Relaxed crystal structures

K2Ti3O7 (P21/m), relaxed in r2SCAN+U:
{"group": "P2_1/m", "cell": {"a": 9.21, "b": 3.841, "c": 9.278, "beta": 101.37}, "sites": [["K", "2e", 0.5921, 0.25, 0.6779], ["K", "2e", 0.1578, 0.25, 0.5041], ["Ti", "2e", 0.28, 0.25, 0.0263], ["Ti", "2e", 0.6729, 0.25, 0.226], ["Ti", "2e", 0.9837, 0.25, 0.1346], ["O", "2e", 0.185, 0.25, 0.2015], ["O", "2e", 0.4626, 0.25, 0.1298], ["O", "2e", 0.6417, 0.25, 0.4051], ["O", "2e", 0.9025, 0.25, 0.297], ["O", "2e", 0.7544, 0.25, 0.0142], ["O", "2e", 0.318, 0.25, 0.8197], ["O", "2e", 0.0436, 0.25, 0.9218]]}

Ga2Ti3O7 (P21/m), relaxed in r2SCAN+U:
{"group": "P2_1/m", "cell": {"a": 9.277, "b": 3.705, "c": 9.559, "beta": 84.95}, "sites": [["Ga", "2e", 0.6261, 0.25, 0.5655], ["Ga", "2e", 0.1354, 0.25, 0.5628], ["Ti", "2e", 0.2703, 0.25, 0.0413], ["Ti", "2e", 0.6067, 0.25, 0.2085], ["Ti", "2e", 0.9464, 0.25, 0.1306], ["O", "2e", 0.1252, 0.25, 0.1906], ["O", "2e", 0.4303, 0.25, 0.1282], ["O", "2e", 0.5194, 0.25, 0.3926], ["O", "2e", 0.8175, 0.25, 0.29], ["O", "2e", 0.7488, 0.25, 0.0177], ["O", "2e", 0.3641, 0.25, 0.8307], ["O", "2e", 0.0659, 0.25, 0.926]]}

K2Ti4O9 (C2/m), relaxed in r2SCAN+U:
{"group": "C2/m", "cell": {"a": 18.391, "b": 3.779, "c": 12.048, "beta": 106.81}, "sites": [["K", "4i", 0.4169, 0.5, 0.417], ["K", "4i", 0.4775, 0.5, 0.1711], ["Ti", "4i", 0.3788, 0, 0.6389], ["Ti", "4i", 0.3396, 0, 0.8766], ["Ti", "4i", 0.297, 0, 0.1042], ["Ti", "4i", 0.2537, 0, 0.334], ["O", "4i", 0.3178, 0, 0.4734], ["O", "4i", 0.468, 0, 0.6205], ["O", "4i", 0.4171, 0, 0.8181], ["O", "4i", 0.2686, 0, 0.7009], ["O", "4i", 0.3783, 0, 0.0398], ["O", "4i", 0.2304, 0, 0.9217], ["O", "4i", 0.3381, 0, 0.2581], ["O", "4i", 0.1915, 0, 0.141], ["O", "4i", 0.15, 0, 0.3561]]}

K4Ti9O20 (C2), relaxed in r2SCAN+U:
{"group": "C2", "cell": {"a": 7.048, "b": 15.594, "c": 8.248, "beta": 101.06}, "sites": [["K", "4c", 0.814, 0.2382, 0.1374], ["K", "4c", 0.2792, 0.25, 0.3951], ["Ti", "4c", 0.3821, 0.0749, 0.1929], ["Ti", "4c", 0.799, 0.0632, 0.3977], ["Ti", "2b", 0, 0.434, 0.5], ["Ti", "4c", 0.7059, 0.941, 0.0968], ["Ti", "4c", 0.0984, 0.9403, 0.2877], ["O", "4c", 0.2308, 0.1574, 0.1352], ["O", "4c", 0.6052, 0.1379, 0.3142], ["O", "2b", 0, 0.1364, 0.5], ["O", "2a", 0, 0.5405, 0], ["O", "4c", 0.8962, 0.0303, 0.2097], ["O", "4c", 0.2987, 0.0328, 0.3991], ["O", "4c", 0.2192, 0.9677, 0.1084], ["O", "4c", 0.6067, 0.9639, 0.3053], ["O", "2b", 0, 0.9629, 0.5], ["O", "2a", 0, 0.369, 0], ["O", "4c", 0.9042, 0.8657, 0.1864], ["O", "4c", 0.3012, 0.8643, 0.3947]]}

K4Ti9O20 (C2), relaxed in r2SCAN+U:
{"group": "C2", "cell": {"a": 7.109, "b": 15.624, "c": 8.176, "beta": 101.63}, "sites": [["K", "2a", 0, 0.738, 0], ["K", "2b", 0, 0.7513, 0.5], ["K", "4c", 0.9539, 0.2177, 0.2055], ["Ti", "4c", 0.3821, 0.0638, 0.1907], ["Ti", "4c", 0.7974, 0.0533, 0.398], ["Ti", "2b", 0, 0.4206, 0.5], ["Ti", "4c", 0.7034, 0.9292, 0.0994], ["Ti", "4c", 0.0984, 0.932, 0.2878], ["O", "4c", 0.2444, 0.1484, 0.114], ["O", "4c", 0.6097, 0.1274, 0.2995], ["O", "2b", 0, 0.1246, 0.5], ["O", "2a", 0, 0.5263, 0], ["O", "4c", 0.8955, 0.02, 0.2092], ["O", "4c", 0.2986, 0.024, 0.3977], ["O", "4c", 0.2182, 0.9564, 0.1064], ["O", "4c", 0.6045, 0.9544, 0.3053], ["O", "2b", 0, 0.9536, 0.5], ["O", "2a", 0, 0.3567, 0], ["O", "4c", 0.9037, 0.8557, 0.1937], ["O", "4c", 0.297, 0.8539, 0.3979]]}

K2Ti4O9 (C2/c), relaxed in r2SCAN+U:
{"group": "C2/c", "cell": {"a": 7.147, "b": 15.493, "c": 14.539, "beta": 85.03}, "sites": [["K", "4e", 0, 0.7512, 0.25], ["K", "8f", 0.8713, 0.225, 0.3579], ["K", "4d", 0.25, 0.25, 0.5], ["Ti", "8f", 0.3199, 0.0768, 0.3582], ["Ti", "8f", 0.664, 0.0657, 0.4755], ["Ti", "8f", -0.0061, 0.0556, 0.5912], ["Ti", "8f", 0.3292, 0.0556, 0.6948], ["O", "8f", 0.2076, 0.1654, 0.321], ["O", "8f", 0.5112, 0.1409, 0.4207], ["O", "8f", 0.8361, 0.1342, 0.5334], ["O", "8f", 0.1609, 0.1306, 0.645], ["O", "4e", 0, 0.3716, 0.25], ["O", "4e", 0, 0.5437, 0.25], ["O", "8f", 0.8242, 0.0343, 0.3696], ["O", "8f", 0.1611, 0.0386, 0.4706], ["O", "8f", 0.4969, 0.0313, 0.583], ["O", "8f", 0.8174, 0.0275, 0.6916]]}

Ti3O4F4 (C222), relaxed in r2SCAN+U:
{"group": "C222", "cell": {"a": 5.355, "b": 9.384, "c": 5.384}, "sites": [["Ti", "2c", 0.5, 0, 0.5], ["Ti", "4k", 0.25, 0.25, 0.7764], ["O", "4g", 0, 0.2359, 0], ["O", "4h", 0, 0.701, 0.5], ["F", "8l", 0.2483, 0.0356, 0.7465]]}

K2Ti4O9 (P21/m), relaxed in r2SCAN+U:
{"group": "P2_1/m", "cell": {"a": 12.065, "b": 3.802, "c": 9.51, "beta": 105.92}, "sites": [["K", "2e", 0.5753, 0.25, 0.6784], ["K", "2e", 0.2005, 0.25, 0.4888], ["Ti", "2e", 0.6354, 0.25, 0.2406], ["Ti", "2e", 0.8744, 0.25, 0.1698], ["Ti", "2e", 0.103, 0.25, 0.0922], ["Ti", "2e", 0.332, 0.25, 0.0098], ["O", "2e", 0.4715, 0.25, 0.1295], ["O", "2e", 0.6154, 0.25, 0.4139], ["O", "2e", 0.8122, 0.25, 0.3181], ["O", "2e", 0.6992, 0.25, 0.0329], ["O", "2e", 0.0344, 0.25, 0.2451], ["O", "2e", 0.9222, 0.25, 0.9623], ["O", "2e", 0.2565, 0.25, 0.1746], ["O", "2e", 0.1445, 0.25, 0.8909], ["O", "2e", 0.3587, 0.25, 0.811]]}

K2Ti4O9 (C2/m), relaxed in r2SCAN+U:
{"group": "C2/m", "cell": {"a": 33.621, "b": 3.818, "c": 9.179, "beta": 91.67}, "sites": [["K", "4i", 0.702, 0.5, 0.9391], ["K", "4i", 0.7492, 0.5, 0.3424], ["K", "4i", 0.9793, 0.5, 0.7382], ["Ti", "4i", 0.9475, 0, 0.0564], ["Ti", "4i", 0.922, 0, 0.3797], ["Ti", "4i", 0.894, 0, 0.6965], ["Ti", "4i", 0.8243, 0.5, 0.7796], ["Ti", "4i", 0.8493, 0.5, 0.455], ["Ti", "4i", 0.8785, 0.5, 0.1388], ["O", "2a", 0, 0, 0], ["O", "4i", 0.924, 0, 0.8587], ["O", "4i", 0.9643, 0, 0.2636], ["O", "4i", 0.8906, 0, 0.1618], ["O", "4i", 0.9389, 0, 0.5687], ["O", "4i", 0.8643, 0, 0.4714], ["O", "4i", 0.8372, 0, 0.7656], ["O", "4i", 0.8506, 0.5, 0.974], ["O", "4i", 0.805, 0.5, 0.5627], ["O", "4i", 0.8817, 0.5, 0.6652], ["O", "4i", 0.8314, 0.5, 0.2629], ["O", "4i", 0.9066, 0.5, 0.3585], ["O", "4i", 0.9353, 0.5, 0.0669], ["O", "4i", 0.7758, 0.5, 0.8426]]}

K2Ti5O11 (C2/m), relaxed in r2SCAN+U:
{"group": "C2/m", "cell": {"a": 18.532, "b": 3.773, "c": 14.974, "beta": 108.7}, "sites": [["K", "4i", 0.4165, 0.5, 0.427], ["K", "4i", 0.4703, 0.5, 0.2089], ["Ti", "4i", 0.383, 0, 0.6113], ["Ti", "4i", 0.3495, 0, 0.8049], ["Ti", "4i", 0.3182, 0, 0.9908], ["Ti", "4i", 0.2845, 0, 0.1771], ["Ti", "4i", 0.2487, 0, 0.3655], ["O", "4i", 0.3172, 0, 0.4772], ["O", "4i", 0.4701, 0, 0.5948], ["O", "4i", 0.4245, 0, 0.7564], ["O", "4i", 0.2736, 0, 0.6641], ["O", "4i", 0.392, 0, 0.9367], ["O", "4i", 0.3628, 0, 0.1212], ["O", "4i", 0.2438, 0, 0.8471], ["O", "4i", 0.2128, 0, 0.026], ["O", "4i", 0.3305, 0, 0.3006], ["O", "4i", 0.1824, 0, 0.2082], ["O", "4i", 0.1474, 0, 0.3844]]}
